Relaxed structures: Im-3m Na(110) on R3c Ag3AsSe3(11-20)

9 cells of Na(110) on 2 of Ag3AsSe3(11-20), with [1-13] along [1-10-1]; the film is strained by +3.7% and −1.6% in the plane and −1.5% along its normal. The learned potential PET-MAD placed the film on the substrate, for up to three pairs of terminations. DFT then relaxed up to 6 Å on each side of the interface, with the rest of the substrate held and the rest of the film rigid, and the same atoms of each slab alone.

The interface (Ag48As16Na36Se48), relaxed in r2SCAN+rVV10:
148
Lattice="7.1638 0 0 -0.1674 15.8674 0 0 0 44.8" pbc="T T F"
Se 2.589 0.184 6.543
Se 6.087 8.117 6.543
Se 4.014 4.01 7.116
Se 0.349 11.944 7.116
Ag 4.041 6.663 7.233
Ag 0.375 14.596 7.233
Ag 0.713 1.502 7.548
Ag 4.211 9.436 7.548
As 3.807 0.775 8.542
Se 1.609 6.748 8.472
As 0.142 8.708 8.542
Se 5.107 14.681 8.472
Ag 1.893 3.821 8.609
Ag 5.391 11.754 8.609
As 5.469 4.712 8.862
As 1.803 12.645 8.862
Se 6.845 2.76 9.436
Se 3.179 10.694 9.436
Ag 3.541 7.654 9.977
Ag -0.125 15.587 9.977
Se 2.557 0.07 10.559
Se 6.056 8.004 10.559
Se 3.93 4.34 10.708
Se 0.265 12.274 10.708
Ag 1.257 5.85 10.899
Ag 4.755 13.783 10.899
Ag 1.863 2.37 11.504
Ag 5.361 10.304 11.504
Ag 5.138 2.389 12.02
Ag 1.472 10.323 12.02
Ag 5.187 5.526 12.541
Ag 1.522 13.46 12.541
Se 6.269 0.176 12.61
Se 2.604 8.11 12.61
Se 0.558 4.274 12.797
Se 4.056 12.207 12.797
Ag 0.161 7.743 13.337
Ag 3.659 15.676 13.337
Se 3.593 2.936 14.338
Se -0.073 10.869 14.338
As 0.408 0.924 14.525
As 2.157 4.891 14.525
As 3.906 8.858 14.525
As 5.655 12.825 14.525
Se 5.342 6.902 14.712
Se 1.676 14.836 14.712
Ag 5.575 3.776 15.712
Ag 1.91 11.71 15.712
Se 5.973 0.307 16.252
Se 2.307 8.24 16.252
Se 0.855 4.143 16.439
Se 4.353 12.076 16.439
Ag 3.438 1.56 16.509
Ag 6.936 9.493 16.509
Ag 6.887 6.356 17.03
Ag 3.222 14.29 17.03
Ag 3.305 6.356 17.696
Ag 6.804 14.29 17.696
Ag 7.02 1.56 18.217
Ag 3.355 9.493 18.217
Se 4.437 4.143 18.287
Se 0.771 12.076 18.287
Se 2.391 0.307 18.474
Se 5.889 8.24 18.474
Ag 1.994 3.776 19.014
Ag 5.492 11.71 19.014
Se 1.76 6.902 20.014
Se 5.258 14.836 20.014
As 3.99 0.924 20.201
As 5.739 4.891 20.201
As 0.324 8.858 20.201
As 2.073 12.825 20.201
Se 0.011 2.936 20.388
Se 3.509 10.869 20.388
Ag 3.743 7.743 21.389
Ag 0.077 15.676 21.389
Se 4.14 4.274 21.929
Se 0.474 12.207 21.929
Se 2.688 0.176 22.116
Se 6.186 8.11 22.116
Ag 1.605 5.526 22.186
Ag 5.104 13.46 22.186
Ag 1.556 2.389 22.706
Ag 5.054 10.323 22.706
Ag 1.904 10.286 22.922
Ag 5.476 2.47 23.168
Ag 4.678 6.048 23.652
Ag 1.346 13.604 23.904
Se 6.165 0.18 24.019
Se 2.353 8.001 23.969
Se 3.902 12.24 24.062
Se 0.714 4.284 24.186
Ag -0.083 9.049 24.534
Ag 3.615 0.859 24.655
Ag 5.671 4.257 25.568
As 3.778 8.958 25.665
Se 5.507 7.22 25.814
As 5.423 12.992 25.793
As 0.314 0.905 25.938
As 2.247 4.997 25.943
Se 1.842 15.073 25.96
Se 6.723 10.987 26.239
Se 3.608 3.007 26.401
Ag 1.737 11.954 26.983
Se 2.364 8.579 27.602
Se 0.551 4.921 27.723
Se 6.137 0.045 27.78
Se 3.956 12.773 27.816
Ag 3.52 0.639 28.07
Na 4.137 6.343 28.238
Na 5.899 2.788 28.345
Na 4.775 10.005 28.405
Ag 6.902 7.522 28.511
Na 6.549 13.236 29.024
Ag 0.391 10.186 29.072
Na 2.594 3.317 29.226
Na 1.029 0.405 29.662
Ag 3.169 14.536 29.965
Na 2.546 11.75 30.208
Na 2.005 8.163 30.425
Na 0.123 5.191 30.498
Na 4.798 0.86 31.198
Na 5.694 7.889 31.441
Na 6.836 10.996 32.001
Na 1.023 14.395 32.446
Na 4.382 13.481 32.537
Na 1.476 2.431 32.63
Na 5.167 4.026 32.594
Na 2.39 6.004 32.889
Na 3.141 9.907 33.007
Na 6.798 1.636 35.528
Na 3.595 3.399 35.528
Na 0.393 5.162 35.528
Na 4.354 6.925 35.528
Na 1.151 8.688 35.528
Na 5.113 10.451 35.528
Na 1.91 12.214 35.528
Na 5.871 13.977 35.528
Na 2.669 15.74 35.528
Na 4.817 0.758 38.439
Na 1.615 2.521 38.439
Na 5.576 4.284 38.439
Na 2.373 6.048 38.439
Na 6.335 7.81 38.439
Na 3.132 9.574 38.439
Na -0.07 11.337 38.439
Na 3.891 13.1 38.439
Na 0.689 14.863 38.439

The strained slab of Im-3m Na(110) alone (Na36), relaxed in r2SCAN+rVV10:
36
Lattice="7.1638 0 0 -0.1674 15.8674 0 0 0 22.4" pbc="T T F"
Na 6.736 1.631 6.859
Na 3.533 3.397 6.872
Na 0.324 5.158 6.872
Na 4.299 6.921 6.857
Na 1.084 8.68 6.86
Na 5.046 10.454 6.865
Na 1.832 12.212 6.872
Na 5.803 13.981 6.867
Na 2.592 15.742 6.869
Na 4.757 0.749 9.714
Na 1.55 2.503 9.721
Na 5.506 4.275 9.729
Na 2.307 6.046 9.716
Na 6.261 7.81 9.721
Na 3.05 9.582 9.723
Na 7.007 11.342 9.723
Na 3.806 13.11 9.722
Na 0.613 14.854 9.723
Na 6.73 1.63 12.631
Na 3.528 3.393 12.631
Na 0.325 5.156 12.631
Na 4.286 6.919 12.631
Na 1.084 8.682 12.631
Na 5.045 10.445 12.631
Na 1.843 12.209 12.631
Na 5.804 13.972 12.631
Na 2.601 15.735 12.631
Na 4.75 0.753 15.543
Na 1.547 2.516 15.543
Na 5.508 4.279 15.543
Na 2.306 6.042 15.543
Na 6.267 7.805 15.543
Na 3.065 9.568 15.543
Na 7.026 11.331 15.543
Na 3.824 13.094 15.543
Na 0.621 14.857 15.543
